Relaxed structures from a DFT study of gaseous PbF; name: lead monofluoride

They can include metastable forms and fragments. An ion may have rearranged or come apart. Learned potentials proposed many of the starting structures.

The neutral form of PbF (1 F and 1 Pb atoms, doublet), relaxed in ωB97X-D3(BJ):
2
pbc="F F F"
Pb 0.071 1.019 -0.118
F -0.071 -1.019 0.118

The cation of PbF (1 F and 1 Pb atoms, charge +1, singlet), relaxed in ωB97X-D3(BJ):
2
pbc="F F F"
Pb 0.055 0.978 -0.118
F -0.055 -0.978 0.118

The anion of PbF (1 F and 1 Pb atoms, charge -1, triplet), relaxed in ωB97X-D3(BJ):
2
pbc="F F F"
Pb 0.11 1.066 -0.14
F -0.11 -1.066 0.14
